Relaxed surfaces of Cu3AsO4 (I-42m)

Miller indices refer to the conventional cell with roughly a = 4.6 Å, c = 9.1 Å. A slab's termination, or an adsorbate's site, needn't be the most stable one. Unless it was free, the lattice is the bulk crystal's, which may come from another functional.

A (112) slab (4 As, 12 Cu and 16 O atoms), relaxed in r2SCAN with the first 16 atoms held:
32
Lattice="5.6024 0 0 0 6.4716 0 0 0 22.9853" pbc="T T F"
As 5.577 3.236 5.417
Cu 0.47 0 6.287
O 0.751 1.855 6.29
O 0.751 4.617 6.29
Cu 2.652 1.953 6.432
O 4.107 3.236 6.378
Cu 2.652 4.519 6.432
O 3.672 0 6.764
As 3.734 0 8.462
Cu 0.932 1.618 8.462
Cu 3.734 3.236 8.462
Cu 0.932 4.854 8.462
O 2.11 0 9.032
O 4.546 1.404 9.037
O 4.546 5.068 9.037
O 1.863 3.236 9.382
Cu 1.422 0 10.901
As 1.898 3.236 11.096
Cu 4.51 1.909 11.401
Cu 4.51 4.563 11.401
O 2.586 1.755 11.594
O 2.586 4.716 11.594
O 0.298 3.236 11.672
O 5.428 0 12.005
As 5.454 0 13.753
Cu 2.631 1.94 14.12
O 3.933 3.236 14.09
Cu 2.631 4.532 14.12
O 3.834 0 14.231
Cu 0.256 3.236 14.181
O 0.765 1.356 14.288
O 0.765 5.116 14.288

A (112) slab with H2O added as an adsorbate (8 As, 24 Cu, 2 H and 33 O atoms), relaxed in r2SCAN with the first 32 atoms held:
67
Lattice="5.6024 6.4716 0 -5.6024 6.4716 0 0 0 22.9853" pbc="T T F"
As -0.025 3.236 5.417
As -0.025 9.707 5.417
O 0.751 1.855 6.29
O 0.751 4.617 6.29
Cu -5.132 6.472 6.287
Cu 0.47 6.472 6.287
O 0.751 8.326 6.29
O 0.751 11.089 6.29
O -1.495 3.236 6.378
Cu -2.951 4.519 6.432
Cu 2.652 4.519 6.432
Cu -2.951 8.424 6.432
Cu 2.652 8.424 6.432
O -1.495 9.707 6.378
O -1.931 6.472 6.764
O 3.672 6.472 6.764
Cu 0.932 1.618 8.462
Cu -1.869 3.236 8.462
Cu 0.932 4.854 8.462
As -1.869 6.472 8.462
As 3.734 6.472 8.462
Cu 0.932 8.09 8.462
Cu -1.869 9.707 8.462
Cu 0.932 11.325 8.462
O -1.056 1.404 9.037
O -1.056 5.068 9.037
O -3.492 6.472 9.032
O 2.11 6.472 9.032
O -1.056 7.875 9.037
O -1.056 11.54 9.037
O 1.863 3.236 9.382
O 1.863 9.707 9.382
Cu -4.038 6.481 10.961
Cu 1.53 6.458 10.953
As 1.91 3.245 11.107
Cu -0.859 5.037 11.112
As 1.862 9.725 11.106
Cu -0.846 11.571 11.116
O 0.301 3.362 11.637
O -2.867 4.635 11.596
O 2.775 4.629 11.59
O -3.001 8.235 11.597
O 2.563 8.236 11.597
O 0.247 9.82 11.604
Cu -1.151 2.084 11.996
O 0.037 0.088 12.177
O 0.011 6.54 12.203
Cu -1.128 8.471 12.206
O -1.454 2.877 13.864
As 0.134 6.229 13.913
As 0.079 12.757 13.899
Cu -2.709 4.285 14.025
Cu 2.982 4.347 14.029
O -1.421 9.366 13.975
Cu 0.474 3.039 14.237
Cu 2.737 8.214 14.237
O 1.105 4.867 14.258
Cu 0.52 9.512 14.259
O 1.037 11.388 14.294
O 4.071 6.124 14.36
O -1.425 5.979 14.469
Cu -2.908 8.342 14.47
O 0.884 1.164 14.585
O 0.953 7.585 14.599
H -1.826 6.847 16.01
O -2.266 7.596 16.461
H -1.546 8.147 16.785

A (112) slab (8 As, 24 Cu and 32 O atoms), relaxed in r2SCAN with the first 32 atoms held:
64
Lattice="5.6024 6.4716 0 -5.6024 6.4716 0 0 0 22.9853" pbc="T T F"
As -0.025 3.236 5.417
As -0.025 9.707 5.417
O 0.751 1.855 6.29
O 0.751 4.617 6.29
Cu -5.132 6.472 6.287
Cu 0.47 6.472 6.287
O 0.751 8.326 6.29
O 0.751 11.089 6.29
O -1.495 3.236 6.378
Cu -2.951 4.519 6.432
Cu 2.652 4.519 6.432
Cu -2.951 8.424 6.432
Cu 2.652 8.424 6.432
O -1.495 9.707 6.378
O -1.931 6.472 6.764
O 3.672 6.472 6.764
Cu 0.932 1.618 8.462
Cu -1.869 3.236 8.462
Cu 0.932 4.854 8.462
As -1.869 6.472 8.462
As 3.734 6.472 8.462
Cu 0.932 8.09 8.462
Cu -1.869 9.707 8.462
Cu 0.932 11.325 8.462
O -1.056 1.404 9.037
O -1.056 5.068 9.037
O -3.492 6.472 9.032
O 2.11 6.472 9.032
O -1.056 7.875 9.037
O -1.056 11.54 9.037
O 1.863 3.236 9.382
O 1.863 9.707 9.382
Cu -4.035 6.463 10.97
Cu 1.563 6.455 10.973
As 1.893 3.251 11.106
Cu -0.858 5.081 11.118
As 1.88 9.727 11.106
Cu -0.856 11.566 11.12
O 0.284 3.363 11.626
O -2.855 4.64 11.589
O 2.759 4.636 11.589
O -3.014 8.236 11.599
O 2.579 8.24 11.602
O 0.268 9.83 11.613
Cu -1.139 2.064 12.055
Cu -1.126 8.496 12.098
O 0.031 0.081 12.184
O 0.027 6.547 12.19
O -1.454 2.888 13.904
As 0.079 6.258 13.914
O -1.454 9.353 13.921
As 0.075 12.734 13.905
Cu -2.688 4.322 14.056
Cu 2.923 4.324 14.059
Cu 2.719 8.234 14.243
Cu 0.483 3.029 14.264
O 1.035 4.885 14.29
Cu -2.892 8.239 14.254
Cu 0.485 9.499 14.265
O 1.028 11.36 14.288
O -1.523 6.101 14.391
O 4.074 6.111 14.378
O 0.928 1.133 14.577
O 0.936 7.6 14.579

A (112) slab with NH3 added as an adsorbate (8 As, 24 Cu, 3 H, 1 N and 32 O atoms), relaxed in r2SCAN with the first 32 atoms held:
68
Lattice="5.6024 6.4716 0 -5.6024 6.4716 0 0 0 22.9853" pbc="T T F"
As -0.025 3.236 5.417
As -0.025 9.707 5.417
O 0.751 1.855 6.29
O 0.751 4.617 6.29
Cu -5.132 6.472 6.287
Cu 0.47 6.472 6.287
O 0.751 8.326 6.29
O 0.751 11.089 6.29
O -1.495 3.236 6.378
Cu -2.951 4.519 6.432
Cu 2.652 4.519 6.432
Cu -2.951 8.424 6.432
Cu 2.652 8.424 6.432
O -1.495 9.707 6.378
O -1.931 6.472 6.764
O 3.672 6.472 6.764
Cu 0.932 1.618 8.462
Cu -1.869 3.236 8.462
Cu 0.932 4.854 8.462
As -1.869 6.472 8.462
As 3.734 6.472 8.462
Cu 0.932 8.09 8.462
Cu -1.869 9.707 8.462
Cu 0.932 11.325 8.462
O -1.056 1.404 9.037
O -1.056 5.068 9.037
O -3.492 6.472 9.032
O 2.11 6.472 9.032
O -1.056 7.875 9.037
O -1.056 11.54 9.037
O 1.863 3.236 9.382
O 1.863 9.707 9.382
Cu -4.144 6.425 10.917
Cu 1.402 6.452 10.851
As 1.909 3.156 11.106
As 1.793 9.698 11.094
Cu -0.96 11.531 11.12
Cu -1.081 4.568 11.233
O -3.04 8.111 11.531
O 0.167 9.779 11.544
O -3.012 4.653 11.606
O 2.481 8.216 11.608
O 0.302 3.233 11.651
O 2.765 4.469 11.77
Cu -1.225 2.032 11.908
Cu -1.111 8.316 11.978
O -0.083 6.38 12.073
O 5.551 6.527 12.146
As -0.025 6.171 13.801
O -1.49 9.192 13.768
O -1.541 2.855 13.876
As 0.014 12.716 13.864
Cu 2.81 4.124 14.02
Cu -2.813 4.232 14.038
Cu -2.864 7.992 14.12
Cu 0.427 9.405 14.13
Cu 0.394 2.919 14.19
O 0.875 4.788 14.241
Cu 2.67 8.135 14.155
O -1.642 6.1 14.297
O 0.907 11.303 14.269
O 4.034 6.241 14.384
O 0.927 1.073 14.531
O 0.867 7.496 14.46
N 3.023 4.239 16.086
H 3.502 5.132 16.169
H -2.005 9.983 16.493
H 2.143 4.287 16.584

A (112) slab (8 As, 24 Cu and 32 O atoms), relaxed in r2SCAN with the first 32 atoms held:
64
Lattice="5.6024 6.4716 0 -5.6024 6.4716 0 0 0 22.9853" pbc="T T F"
As -0.025 3.236 5.417
As -0.025 9.707 5.417
O 0.751 1.855 6.29
O 0.751 4.617 6.29
Cu -5.132 6.472 6.287
Cu 0.47 6.472 6.287
O 0.751 8.326 6.29
O 0.751 11.089 6.29
O -1.495 3.236 6.378
Cu -2.951 4.519 6.432
Cu 2.652 4.519 6.432
Cu -2.951 8.424 6.432
Cu 2.652 8.424 6.432
O -1.495 9.707 6.378
O -1.931 6.472 6.764
O 3.672 6.472 6.764
Cu 0.932 1.618 8.462
Cu -1.869 3.236 8.462
Cu 0.932 4.854 8.462
As -1.869 6.472 8.462
As 3.734 6.472 8.462
Cu 0.932 8.09 8.462
Cu -1.869 9.707 8.462
Cu 0.932 11.325 8.462
O -1.056 1.404 9.037
O -1.056 5.068 9.037
O -3.492 6.472 9.032
O 2.11 6.472 9.032
O -1.056 7.875 9.037
O -1.056 11.54 9.037
O 1.863 3.236 9.382
O 1.863 9.707 9.382
Cu -4.097 6.497 10.946
Cu 1.55 6.44 10.963
As 1.942 3.234 11.102
As 1.811 9.724 11.1
Cu -0.852 11.596 11.109
Cu -1.048 4.652 11.295
O 2.782 4.627 11.589
O -2.986 4.683 11.593
O -2.995 8.208 11.575
O 2.535 8.259 11.623
O 0.191 9.803 11.562
O 0.346 3.319 11.683
Cu -1.174 2.098 11.974
O -0.012 6.447 12.145
Cu -1.094 8.367 12.144
O -0.003 0.107 12.188
O -1.474 2.876 13.914
As 0.058 6.219 13.874
O -1.48 9.324 13.91
As 0.046 12.721 13.904
Cu -2.713 4.297 14.08
Cu 2.896 4.291 14.054
Cu 2.705 8.207 14.225
Cu 0.46 9.47 14.246
Cu 0.462 3.002 14.273
O 1.014 4.857 14.291
Cu -2.914 8.209 14.255
O 0.994 11.338 14.272
O -1.541 6.079 14.375
O 4.043 6.094 14.37
O 0.916 7.568 14.531
O 0.905 1.109 14.59
